Relaxed structures: P212121 As2O5(100) on Fm-3m SrSe(100)

1 cell of As2O5(100) on 4 of SrSe(100), with [001] along [011]; the film is strained by +4.3% and +2.1% in the plane and −1.8% along its normal. The learned potential PET-MAD placed the film on the substrate, for up to three pairs of terminations. DFT then relaxed up to 6 Å on each side of the interface, with the rest of the substrate held and the rest of the film rigid, and the same atoms of each slab alone.

The interface (32 As, 80 O, 24 Se and 24 Sr atoms), relaxed in r2SCAN+rVV10:
160
Lattice="8.8405 0 0 0 8.8405 0 0 0 50.4" pbc="T T F"
Se 0.001 0.004 6.854
Se 4.421 0.004 6.854
Sr 2.212 2.214 6.935
Sr 6.632 2.214 6.935
Se 0.001 4.425 6.854
Se 4.421 4.425 6.854
Sr 2.212 6.634 6.935
Sr 6.632 6.634 6.935
Sr 0.005 0.005 9.973
Sr 4.425 0.005 9.973
Se 2.211 2.214 9.998
Se 6.631 2.214 9.998
Sr 0.005 4.425 9.973
Sr 4.425 4.425 9.973
Se 2.211 6.634 9.998
Se 6.631 6.634 9.998
Se 0 0 13.109
Se 4.42 0 13.109
Sr 2.21 2.21 13.109
Sr 6.63 2.21 13.109
Se 0 4.42 13.109
Se 4.42 4.42 13.109
Sr 2.21 6.63 13.109
Sr 6.63 6.63 13.109
Sr 0 0 16.235
Sr 4.42 0 16.235
Se 2.21 2.21 16.235
Se 6.63 2.21 16.235
Sr 0 4.42 16.235
Sr 4.42 4.42 16.235
Se 2.21 6.63 16.235
Se 6.63 6.63 16.235
Se 4.439 4.465 19.243
Sr 2.169 6.63 19.274
Se 0.041 0.026 19.401
Sr 2.257 2.207 19.403
Sr 6.655 2.196 19.354
Se 0.042 4.42 19.421
Sr 6.694 6.664 19.405
Se 4.401 8.765 19.536
Sr 4.64 4.484 22.175
Se 2.502 2.347 22.438
Se 6.699 2.373 22.405
Se 6.777 6.643 22.474
Sr 0.006 0.293 22.621
Se 2.494 6.834 22.59
Sr 0.096 4.352 22.809
Sr 4.833 0.173 23.139
O 1.443 6.157 24.079
O 1.241 0.032 24.702
O 6.845 0.072 24.929
O 0.43 3.039 25.011
As 1.107 7.369 25.32
As 4.389 4.026 25.365
O 3.195 2.814 25.936
O 8.396 6.963 25.9
As 1.498 3.114 26.23
O 5.83 3.283 26.167
O 4.083 5.389 26.407
As 7.248 8.361 26.423
O 2.335 7.206 26.486
O 1.466 4.768 26.75
O 6.354 7.016 27.184
O 5.913 0.682 27.274
O 8.519 0.049 27.485
O 1.401 1.932 27.47
As 6.128 2.323 27.549
As 2.727 5.792 27.554
O 7.781 2.662 27.819
O 3.802 7.066 28.388
As 0.077 1.439 28.613
O 3.15 4.429 28.619
As 5.459 6.856 28.632
O 1.327 6.32 28.655
O 5.034 2.676 28.777
O 5.768 5.211 28.976
O 1.356 0.326 29.391
O 0.617 2.879 29.65
O 5.797 8.073 29.736
O 7.606 1.068 29.789
As 4.479 4.133 29.781
As 1.111 7.523 29.81
O 8.273 7.292 30.081
O 3.4 2.903 30.571
O 4.022 5.527 30.797
As 1.731 3.079 30.899
O 5.875 3.69 30.945
As 7.189 8.535 30.885
O 2.161 7.321 31.118
O 1.431 4.723 31.3
O 5.936 0.808 31.685
O 6.6 7.078 31.881
O 8.484 0.03 32.078
O 1.521 1.868 32.064
As 6.171 2.458 32.07
As 2.758 5.805 32.051
O 7.839 2.721 32.382
O 3.863 7.054 32.849
O 3.259 4.398 33.051
As 0.07 1.413 33.161
O 1.399 6.271 33.229
As 5.531 6.873 33.176
O 5.105 2.629 33.373
O 5.842 5.228 33.573
O 1.333 0.309 33.965
O 0.665 2.867 34.156
O 7.612 1.073 34.349
As 4.514 4.14 34.318
O 5.737 8.088 34.336
As 1.106 7.499 34.359
O 8.279 7.235 34.67
O 3.4 2.903 35.124
O 4.022 5.527 35.349
As 7.189 8.535 35.438
As 1.731 3.079 35.452
O 5.875 3.69 35.497
O 2.161 7.321 35.671
O 1.431 4.723 35.852
O 5.936 0.808 36.238
O 6.6 7.078 36.434
O 8.484 0.03 36.63
O 1.521 1.868 36.617
As 6.171 2.458 36.623
As 2.758 5.805 36.603
O 7.839 2.721 36.934
O 3.863 7.054 37.402
O 3.216 4.41 37.642
As 0.059 1.416 37.722
As 5.525 6.855 37.702
O 1.378 6.226 37.842
O 5.058 2.611 37.881
O 5.809 5.19 38.02
O 1.302 0.281 38.543
O 7.559 1.103 38.846
O 0.67 2.896 38.815
As 4.547 4.09 38.83
O 5.68 8.095 38.834
As 0.913 7.484 38.856
O 8.095 7.289 39.111
O 3.412 2.919 39.723
O 4.096 5.631 39.745
O 5.846 3.707 40.017
As 7.051 8.605 39.978
As 1.762 3.146 40.081
O 1.687 7.229 40.372
O 1.631 4.771 40.642
O 5.816 0.882 40.682
As 2.937 6.1 40.887
O 8.413 0.11 41.112
O 6.498 7.228 41.07
As 5.93 2.518 41.29
O 1.452 2.099 41.375
O 3.759 7.638 41.368
O 7.654 2.705 41.561
As 8.764 1.445 42.197
As 5.241 7.404 42.248
O 4.926 2.724 42.518
O 3.437 5.369 42.456
O 4.847 5.646 42.6
O 5.604 8.318 43.506

The strained slab of P212121 As2O5(100) alone (32 As and 80 O atoms), relaxed in r2SCAN+rVV10:
112
Lattice="8.8405 0 0 0 8.8405 0 0 0 33.6" pbc="T T F"
O 1.293 7.428 6.797
O 1.191 4.846 7.498
O 7.296 0.193 8.049
O 0.533 3.635 8.015
As 0.986 6.607 8.135
As 4.47 4.072 8.326
O 3.164 2.848 8.798
O 8.359 6.711 9.005
O 5.842 3.26 9.184
O 2.207 6.961 9.339
As 1.594 3.181 9.363
As 7.413 8.257 9.45
O 4.093 5.321 9.462
O 1.418 4.662 10.131
O 6.348 7.01 10.18
O 5.915 0.648 10.312
O 1.283 1.784 10.251
As 6.123 2.27 10.551
As 2.757 5.824 10.605
O 8.519 8.726 10.711
O 7.798 2.602 10.82
O 3.822 7.131 11.336
As 0.066 1.401 11.647
As 5.48 6.894 11.634
O 3.205 4.473 11.684
O 1.381 6.388 11.704
O 5.075 2.707 11.803
O 5.788 5.259 12.024
O 1.399 0.374 12.446
O 0.743 2.874 12.58
As 4.523 4.148 12.816
O 5.828 8.093 12.759
O 7.648 1.109 12.878
As 1.14 7.568 12.856
O 8.309 7.309 13.145
O 3.425 2.915 13.607
O 4.048 5.539 13.832
As 1.757 3.091 13.934
As 7.215 8.547 13.92
O 5.9 3.702 13.98
O 2.187 7.333 14.153
O 1.456 4.736 14.335
O 5.961 0.82 14.72
O 6.626 7.091 14.916
O 8.509 0.043 15.113
O 1.546 1.88 15.099
As 6.196 2.47 15.105
As 2.783 5.817 15.086
O 7.864 2.733 15.417
O 3.888 7.067 15.884
O 3.285 4.41 16.086
As 0.096 1.425 16.196
As 5.557 6.885 16.211
O 1.424 6.283 16.265
O 5.131 2.642 16.408
O 5.867 5.241 16.608
O 1.358 0.321 17
O 0.69 2.879 17.191
O 7.637 1.085 17.384
As 4.539 4.152 17.353
As 1.131 7.511 17.394
O 5.763 8.1 17.371
O 8.304 7.247 17.706
O 3.425 2.915 18.159
O 4.048 5.539 18.385
As 1.757 3.091 18.487
O 5.9 3.702 18.532
As 7.215 8.547 18.473
O 2.187 7.333 18.706
O 1.456 4.736 18.887
O 5.961 0.82 19.273
O 6.626 7.091 19.469
As 2.783 5.817 19.638
O 8.509 0.043 19.665
O 1.546 1.88 19.652
As 6.196 2.47 19.658
O 7.864 2.733 19.969
O 3.888 7.067 20.437
O 3.242 4.422 20.678
As 5.551 6.868 20.737
As 0.084 1.428 20.757
O 5.084 2.623 20.916
O 1.404 6.238 20.877
O 5.834 5.202 21.055
O 1.327 0.293 21.578
O 0.695 2.908 21.85
O 7.584 1.115 21.881
As 4.572 4.102 21.865
As 0.938 7.497 21.891
O 5.706 8.107 21.869
O 8.12 7.301 22.146
O 3.438 2.932 22.758
O 4.121 5.643 22.78
As 7.077 8.617 23.013
As 1.788 3.159 23.117
O 5.872 3.719 23.052
O 1.713 7.242 23.407
O 5.841 0.894 23.717
O 1.657 4.784 23.677
As 2.962 6.112 23.922
O 8.438 0.123 24.147
O 6.524 7.241 24.105
As 5.955 2.53 24.325
O 1.478 2.112 24.41
O 3.785 7.65 24.403
O 7.68 2.717 24.597
As 8.789 1.458 25.233
As 5.266 7.417 25.283
O 3.462 5.381 25.491
O 4.952 2.736 25.553
O 4.872 5.658 25.635
O 5.63 8.331 26.541

The interface (32 As, 80 O, 24 Se and 24 Sr atoms), relaxed in r2SCAN+rVV10:
160
Lattice="8.8405 0 0 0 8.8405 0 0 0 50.4" pbc="T T F"
Se 0.001 0.004 6.848
Se 4.421 0.004 6.848
Se 0.001 4.425 6.848
Se 4.421 4.425 6.848
Sr 2.212 2.214 6.929
Sr 6.632 2.214 6.929
Sr 2.212 6.634 6.929
Sr 6.632 6.634 6.929
Sr 0.005 0.005 9.967
Sr 4.425 0.005 9.967
Se 2.211 2.214 9.992
Se 6.631 2.214 9.992
Sr 0.005 4.425 9.967
Sr 4.425 4.425 9.967
Se 2.211 6.634 9.992
Se 6.631 6.634 9.992
Se 0 0 13.103
Se 4.42 0 13.103
Sr 2.21 2.21 13.103
Sr 6.63 2.21 13.103
Se 0 4.42 13.103
Se 4.42 4.42 13.103
Sr 2.21 6.63 13.103
Sr 6.63 6.63 13.103
Sr 0 0 16.228
Sr 4.42 0 16.228
Se 2.21 2.21 16.228
Se 6.63 2.21 16.228
Sr 0 4.42 16.228
Sr 4.42 4.42 16.228
Se 2.21 6.63 16.228
Se 6.63 6.63 16.228
Se 4.397 4.426 19.227
Se 4.373 0.061 19.329
Sr 2.223 2.254 19.251
Se 0.009 0.013 19.38
Sr 6.544 2.29 19.412
Se 0.008 4.518 19.405
Sr 2.308 6.646 19.354
Sr 6.479 6.665 19.359
Sr 8.297 0.03 22.326
Se 3.173 2.422 22.317
Sr 8.729 4.972 22.387
Se 6.824 2.554 22.545
Se 6.324 6.8 22.525
Se 2.906 4.735 22.683
O 1.239 7.324 23.002
As 1.39 1.883 23.839
Sr 5.508 4.553 24.406
As 2.002 7.625 24.46
Sr 5.269 0.307 24.567
O 2.285 0.53 24.647
O 3.564 7.171 24.656
O 7.992 0.064 24.904
O 1.538 2.996 25.234
O 4.323 2.628 25.48
O 0.916 7.173 25.729
O 7.176 3.371 26.065
As 2.935 3.046 26.267
O 5.12 5.895 26.335
As 8.543 8.418 26.405
O 2.804 4.66 26.801
O 7.683 7.036 27.128
O 7.274 0.75 27.215
As 7.515 2.455 27.365
O 0.999 0.063 27.46
O 2.787 1.84 27.458
As 4.132 5.685 27.623
O 0.336 2.664 27.82
O 2.726 6.5 28.379
O 5.138 7.082 28.526
As 1.416 1.431 28.595
O 4.543 4.344 28.609
As 6.806 6.838 28.599
O 6.48 2.663 28.721
O 7.145 5.19 28.902
O 2.749 0.318 29.38
O 2.026 2.85 29.622
As 5.935 4.045 29.744
O 7.257 8.032 29.687
O 0.184 1.031 29.805
As 2.551 7.522 29.764
O 0.885 7.222 30.026
O 4.83 2.825 30.528
O 5.453 5.449 30.754
As 8.62 8.457 30.842
As 3.162 3.001 30.856
O 7.305 3.612 30.902
O 3.592 7.244 31.075
O 2.861 4.646 31.257
O 7.366 0.73 31.642
O 8.031 7.001 31.838
O 2.951 1.79 32.021
As 7.601 2.38 32.027
As 4.188 5.727 32.008
O 1.074 8.793 32.034
O 0.429 2.643 32.339
O 5.293 6.977 32.806
O 4.69 4.321 33.007
As 1.501 1.335 33.118
As 6.962 6.795 33.133
O 2.83 6.193 33.186
O 6.536 2.552 33.33
O 7.272 5.151 33.53
O 2.764 0.231 33.922
O 2.095 2.789 34.113
O 0.201 0.995 34.306
As 5.944 4.063 34.275
As 2.536 7.421 34.316
O 7.168 8.011 34.293
O 0.869 7.157 34.627
O 4.83 2.825 35.081
O 5.453 5.449 35.306
As 3.162 3.001 35.409
As 8.62 8.457 35.395
O 7.305 3.612 35.454
O 3.592 7.244 35.628
O 2.861 4.646 35.809
O 7.366 0.73 36.195
O 8.031 7.001 36.391
O 2.951 1.79 36.574
As 7.601 2.38 36.58
As 4.188 5.727 36.56
O 1.074 8.793 36.587
O 0.429 2.643 36.891
O 5.293 6.977 37.359
O 4.642 4.349 37.588
As 6.95 6.731 37.637
As 1.502 1.345 37.707
O 6.491 2.527 37.842
O 2.772 6.194 37.782
O 7.239 5.077 37.962
O 2.74 0.198 38.514
O 0.091 0.988 38.789
O 2.101 2.736 38.77
As 5.946 4.005 38.765
O 7.121 7.909 38.819
As 2.423 7.406 38.896
O 0.788 7.271 39.328
O 4.902 2.869 39.673
O 5.594 5.486 39.773
As 8.387 8.555 39.942
O 7.342 3.626 39.978
As 3.189 2.939 40.104
O 2.997 4.705 40.247
O 3.37 7.184 40.314
O 6.889 0.773 40.454
As 4.321 5.759 40.88
As 7.357 2.295 41.019
O 7.97 7.185 41.079
O 0.243 1.961 41.299
O 0.398 0.531 41.392
O 3 2.002 41.387
O 5.193 7.061 41.775
O 4.493 4.63 42.236
O 6.506 2.683 42.442
As 6.838 7.043 42.37
O 7.101 5.312 42.619
As 5.879 4.187 43.277
O 6.997 7.978 43.656

The strained slab of P212121 As2O5(100) alone (32 As and 80 O atoms), relaxed in r2SCAN+rVV10:
112
Lattice="8.8405 0 0 0 8.8405 0 0 0 33.6" pbc="T T F"
O 2.576 6.203 6.898
As 1.398 1.204 7.245
O 2.628 0.07 7.857
O 2.019 2.7 8.091
As 2.374 7.182 8.147
O 0.006 0.74 8.269
O 0.723 7.155 8.713
O 7.35 3.352 9.137
O 4.594 3.452 9.146
O 4.763 4.885 9.1
As 2.883 3.112 9.503
O 3.471 7.068 9.473
As 8.711 8.449 9.63
O 2.409 4.632 10.064
O 7.771 7.026 10.216
O 7.388 0.653 10.292
As 7.568 2.421 10.421
O 2.903 1.79 10.557
As 3.926 5.682 10.561
O 1.172 8.731 10.702
O 0.443 2.501 10.829
O 5.183 6.953 11.168
As 6.807 6.797 11.621
As 1.486 1.358 11.733
O 4.48 4.378 11.665
O 2.687 6.285 11.743
O 6.506 2.624 11.78
O 7.132 5.16 11.977
O 2.773 0.291 12.553
O 2.008 2.821 12.696
As 5.875 4.043 12.775
O 7.142 7.982 12.768
O 0.161 0.995 12.873
As 2.489 7.482 12.895
O 0.814 7.217 13.144
O 4.794 2.824 13.616
O 5.416 5.448 13.841
As 3.126 3 13.944
As 8.584 8.456 13.929
O 7.269 3.611 13.989
O 3.556 7.242 14.162
O 2.825 4.644 14.344
O 7.33 0.729 14.729
O 7.995 6.999 14.925
O 2.915 1.789 15.108
As 7.565 2.379 15.114
As 4.152 5.726 15.095
O 1.038 8.792 15.122
O 0.393 2.642 15.426
O 5.257 6.975 15.893
O 4.654 4.319 16.095
As 1.464 1.334 16.205
As 6.926 6.794 16.22
O 2.793 6.192 16.274
O 6.5 2.551 16.417
O 7.236 5.149 16.617
O 2.727 0.23 17.009
O 2.059 2.788 17.2
O 0.165 0.994 17.393
As 5.908 4.061 17.362
As 2.5 7.42 17.403
O 7.132 8.009 17.38
O 0.833 7.156 17.715
O 4.794 2.824 18.168
O 5.416 5.448 18.394
As 3.126 3 18.496
O 7.269 3.611 18.541
As 8.584 8.456 18.482
O 3.556 7.242 18.715
O 2.825 4.644 18.896
O 7.33 0.729 19.282
O 7.995 6.999 19.478
As 4.152 5.726 19.647
O 2.915 1.789 19.661
As 7.565 2.379 19.667
O 1.038 8.792 19.674
O 0.393 2.642 19.979
O 5.257 6.975 20.446
O 4.606 4.348 20.675
As 6.913 6.73 20.724
As 1.466 1.343 20.794
O 6.455 2.525 20.929
O 2.736 6.193 20.869
O 7.203 5.075 21.049
O 2.703 0.196 21.601
O 0.054 0.986 21.877
O 2.065 2.735 21.857
As 5.91 4.004 21.852
O 7.085 7.907 21.906
As 2.387 7.404 21.983
O 0.752 7.27 22.415
O 4.865 2.867 22.76
O 5.558 5.485 22.86
As 8.351 8.553 23.029
O 7.306 3.625 23.065
As 3.153 2.937 23.191
O 2.961 4.704 23.334
O 3.334 7.183 23.401
O 6.853 0.772 23.541
As 4.285 5.758 23.967
As 7.321 2.294 24.106
O 7.934 7.183 24.167
O 0.206 1.96 24.386
O 0.362 0.53 24.479
O 2.964 2.001 24.475
O 5.157 7.06 24.862
O 4.457 4.629 25.324
O 6.47 2.682 25.529
As 6.802 7.041 25.457
O 7.065 5.31 25.707
As 5.843 4.185 26.364
O 6.961 7.976 26.743

The interface (32 As, 80 O, 24 Se and 24 Sr atoms), relaxed in r2SCAN+rVV10:
160
Lattice="8.8405 0 0 0 8.8405 0 0 0 50.4" pbc="T T F"
Se 0.001 0.004 6.747
Se 4.421 0.004 6.747
Se 0.001 4.425 6.747
Se 4.421 4.425 6.747
Sr 2.212 2.214 6.829
Sr 6.632 2.214 6.829
Sr 2.212 6.634 6.829
Sr 6.632 6.634 6.829
Sr 0.005 0.005 9.866
Sr 4.425 0.005 9.866
Se 2.211 2.214 9.892
Se 6.631 2.214 9.892
Sr 0.005 4.425 9.866
Sr 4.425 4.425 9.866
Se 2.211 6.634 9.892
Se 6.631 6.634 9.892
Se 0 0 13.002
Se 4.42 0 13.002
Sr 2.21 2.21 13.002
Sr 6.63 2.21 13.002
Se 0 4.42 13.002
Se 4.42 4.42 13.002
Sr 2.21 6.63 13.002
Sr 6.63 6.63 13.002
Sr 0 0 16.128
Sr 4.42 0 16.128
Se 2.21 2.21 16.128
Se 6.63 2.21 16.128
Sr 0 4.42 16.128
Sr 4.42 4.42 16.128
Se 2.21 6.63 16.128
Se 6.63 6.63 16.128
Se 8.816 0.125 19.13
Sr 2.082 2.169 19.147
Se 0.053 4.461 19.189
Sr 6.685 2.265 19.258
Sr 2.08 6.792 19.336
Se 4.492 8.828 19.309
Se 4.486 4.588 19.374
Sr 6.86 6.764 19.493
Se 3.924 3.209 21.245
Se 7.596 2.154 22.328
Se 2.044 7.466 22.319
Sr 4.709 0.406 22.6
Se 7.001 7.002 22.602
Sr 4.281 5.734 22.729
As 6.316 3.644 23.504
O 2.706 1.59 23.726
O 2.857 4.333 24.203
Sr 0.59 5.504 24.241
Sr 0.494 0.38 24.256
O 5.101 2.482 24.375
As 3.384 2.809 24.633
O 4.351 6.797 24.878
O 7.446 4.038 24.97
O 7.572 1.362 25.736
O 8.62 7.349 25.857
As 7.856 2.884 26.23
O 1.584 0.74 26.345
O 3.32 2.721 26.33
O 0.68 3.323 26.421
As 4.73 6.69 26.444
O 5.975 7.831 26.812
O 5.106 5.155 27.069
As 7.652 7.43 27.18
As 1.9 2.068 27.3
O 3.295 7.242 27.261
O 6.82 3.284 27.519
O 7.625 5.785 27.681
O 3.249 1.117 28.307
O 7.751 8.663 28.339
O 2.343 3.597 28.359
As 6.328 4.749 28.471
O 0.591 1.792 28.551
As 2.961 8.328 28.568
O 1.326 7.943 28.806
O 5.146 3.547 29.191
O 5.809 6.172 29.42
As 0.186 0.379 29.552
As 3.493 3.742 29.578
O 7.679 4.338 29.649
O 4.054 7.959 29.784
O 3.279 5.404 29.967
O 7.764 1.458 30.367
O 8.429 7.729 30.563
O 3.349 2.518 30.746
As 4.587 6.455 30.732
O 1.472 0.681 30.759
As 8 3.108 30.752
O 0.827 3.371 31.063
O 5.691 7.705 31.531
O 5.088 5.049 31.732
As 1.899 2.063 31.842
O 3.228 6.921 31.911
As 7.36 7.524 31.857
O 6.934 3.28 32.054
O 7.67 5.879 32.255
O 3.162 0.959 32.647
O 2.493 3.518 32.838
O 0.6 1.724 33.03
As 6.343 4.791 33
As 2.934 8.149 33.04
O 7.566 8.739 33.018
O 1.267 7.886 33.352
O 5.228 3.554 33.805
O 5.851 6.178 34.031
As 0.178 0.345 34.119
As 3.56 3.729 34.133
O 7.703 4.34 34.179
O 3.99 7.972 34.352
O 3.259 5.374 34.534
O 7.764 1.458 34.919
O 8.429 7.729 35.115
O 1.472 0.681 35.311
O 3.349 2.518 35.298
As 8 3.108 35.304
As 4.587 6.455 35.285
O 0.827 3.371 35.616
O 5.691 7.705 36.083
O 5.088 5.049 36.284
As 1.899 2.063 36.395
As 7.36 7.524 36.41
O 3.228 6.921 36.463
O 6.934 3.28 36.606
O 7.67 5.879 36.807
O 3.162 0.959 37.199
O 0.566 1.738 37.529
O 2.466 3.526 37.51
As 2.867 8.156 37.527
As 6.366 4.78 37.589
O 7.541 8.733 37.574
O 1.189 7.917 37.76
O 5.228 3.55 38.411
As 0.142 0.364 38.593
O 5.868 6.238 38.559
As 3.579 3.83 38.738
O 7.715 4.284 38.758
O 3.919 8.027 38.828
O 3.395 5.443 39.232
O 7.836 1.403 39.501
O 1.592 0.619 39.666
O 8.54 7.759 39.722
As 4.667 6.711 39.824
As 7.953 3.099 40
O 3.35 2.81 40.103
O 0.889 3.251 40.102
O 5.73 8.213 40.328
As 1.918 1.908 40.734
As 7.271 7.746 40.831
O 6.978 6.005 41.081
O 3.365 7.05 41.062
O 5.555 5.811 41.194
O 7.075 3.236 41.333
O 3.23 1.032 41.608
O 0.807 1.775 42.116
O 7.684 8.592 42.246
As 3.187 8.253 42.28
O 1.45 8.002 42.493
As 0.32 0.382 43.133
O 4.079 8.159 43.605

The strained slab of P212121 As2O5(100) alone (32 As and 80 O atoms), relaxed in r2SCAN+rVV10:
112
Lattice="8.8405 0 0 0 8.8405 0 0 0 33.6" pbc="T T F"
O 2.36 3.713 6.831
As 6.183 4.85 7.233
O 5.046 3.618 7.832
As 3.315 3.867 8.106
O 7.66 4.216 8.111
O 5.686 6.243 8.235
O 3.271 5.501 8.728
O 8.268 7.696 9.043
O 0.985 1.425 9.145
O 8.4 1.629 9.221
O 3.19 2.695 9.368
As 8.098 3.359 9.515
As 4.579 6.353 9.62
O 0.797 3.828 10.013
O 3.157 7.257 10.27
O 5.607 7.689 10.274
As 7.384 7.538 10.367
As 1.846 2.321 10.535
O 6.834 3.354 10.632
O 4.915 5.035 10.651
O 7.508 5.84 10.854
O 3.111 1.052 11.156
O 2.525 3.624 11.598
As 2.92 8.277 11.63
O 7.611 8.716 11.624
As 6.352 4.797 11.746
O 0.605 1.839 11.75
O 1.262 7.993 11.921
O 5.296 3.508 12.561
As 0.147 0.386 12.738
As 3.632 3.751 12.847
O 7.768 4.33 12.808
O 5.896 6.182 12.771
O 3.989 7.96 12.89
O 3.322 5.405 13.186
O 7.759 1.476 13.58
O 8.424 7.747 13.776
As 4.582 6.473 13.946
O 1.467 0.699 13.973
O 3.345 2.536 13.96
As 7.995 3.126 13.965
O 0.822 3.389 14.277
O 5.687 7.723 14.745
O 5.083 5.066 14.946
As 1.894 2.081 15.056
O 3.223 6.939 15.125
As 7.355 7.541 15.071
O 6.929 3.298 15.268
O 7.665 5.897 15.468
O 3.157 0.977 15.86
O 2.489 3.535 16.051
O 0.595 1.742 16.244
As 6.338 4.809 16.213
O 7.561 8.757 16.231
As 2.929 8.167 16.254
O 1.262 7.903 16.566
O 5.223 3.571 17.019
O 5.846 6.195 17.245
As 0.173 0.363 17.333
As 3.555 3.747 17.347
O 7.698 4.358 17.392
O 3.985 7.989 17.566
O 3.254 5.392 17.747
O 7.759 1.476 18.133
O 8.424 7.747 18.329
O 1.467 0.699 18.525
O 3.345 2.536 18.512
As 7.995 3.126 18.518
As 4.582 6.473 18.498
O 0.822 3.389 18.829
O 5.687 7.723 19.297
O 5.083 5.066 19.498
As 1.894 2.081 19.608
As 7.355 7.541 19.623
O 3.223 6.939 19.677
O 6.929 3.298 19.82
O 7.665 5.897 20.021
O 3.157 0.977 20.413
O 0.561 1.756 20.743
O 2.461 3.544 20.724
As 2.862 8.173 20.74
As 6.361 4.798 20.802
O 7.536 8.751 20.787
O 1.184 7.935 20.974
O 5.223 3.568 21.625
As 0.137 0.382 21.807
O 5.863 6.256 21.773
As 3.574 3.847 21.952
O 7.71 4.302 21.972
O 3.914 8.044 22.041
O 3.39 5.461 22.445
O 7.832 1.421 22.715
O 1.587 0.637 22.88
O 8.535 7.777 22.936
As 4.662 6.728 23.037
As 7.948 3.116 23.214
O 3.345 2.827 23.317
O 0.885 3.269 23.316
O 5.725 8.23 23.542
As 1.913 1.926 23.947
As 7.266 7.764 24.045
O 6.973 6.023 24.294
O 3.36 7.068 24.276
O 5.551 5.829 24.407
O 7.07 3.253 24.547
O 3.225 1.049 24.822
O 0.802 1.793 25.33
As 3.182 8.271 25.494
O 7.679 8.61 25.46
O 1.445 8.02 25.706
As 0.315 0.4 26.346
O 4.074 8.177 26.818
